Relaxed crystal structures

Hg2GeSiP4 (I-4), relaxed in r2SCANh:
{"group": "I-4", "cell": {"a": 5.677, "c": 10.721}, "sites": [["Hg", "2a", 0, 0, 0], ["Hg", "2c", 0, 0.5, 0.25], ["Ge", "2b", 0, 0, 0.5], ["Si", "2d", 0, 0.5, 0.75], ["P", "8g", 0.2123, 0.2559, 0.6278]]}

Cd2SnSiP4 (I-4), relaxed in r2SCANh:
{"group": "I-4", "cell": {"a": 5.802, "c": 11.016}, "sites": [["Cd", "2a", 0, 0, 0], ["Cd", "2c", 0, 0.5, 0.25], ["Sn", "2b", 0, 0, 0.5], ["Si", "2d", 0, 0.5, 0.75], ["P", "8g", 0.2225, 0.2706, 0.6337]]}

Hg2SnSiAs4 (I-4), relaxed in r2SCANh:
{"group": "I-4", "cell": {"a": 6.006, "c": 11.526}, "sites": [["Hg", "2a", 0, 0, 0], ["Hg", "2c", 0, 0.5, 0.25], ["Sn", "2b", 0, 0, 0.5], ["Si", "2d", 0, 0.5, 0.75], ["As", "8g", 0.2284, 0.2696, 0.6331]]}

Hg2SnGeP4 (I-4), relaxed in r2SCANh:
{"group": "I-4", "cell": {"a": 5.803, "c": 11.25}, "sites": [["Hg", "2a", 0, 0, 0], ["Hg", "2c", 0, 0.5, 0.25], ["Sn", "2b", 0, 0, 0.5], ["Ge", "2d", 0, 0.5, 0.75], ["P", "8g", 0.2312, 0.2647, 0.6308]]}
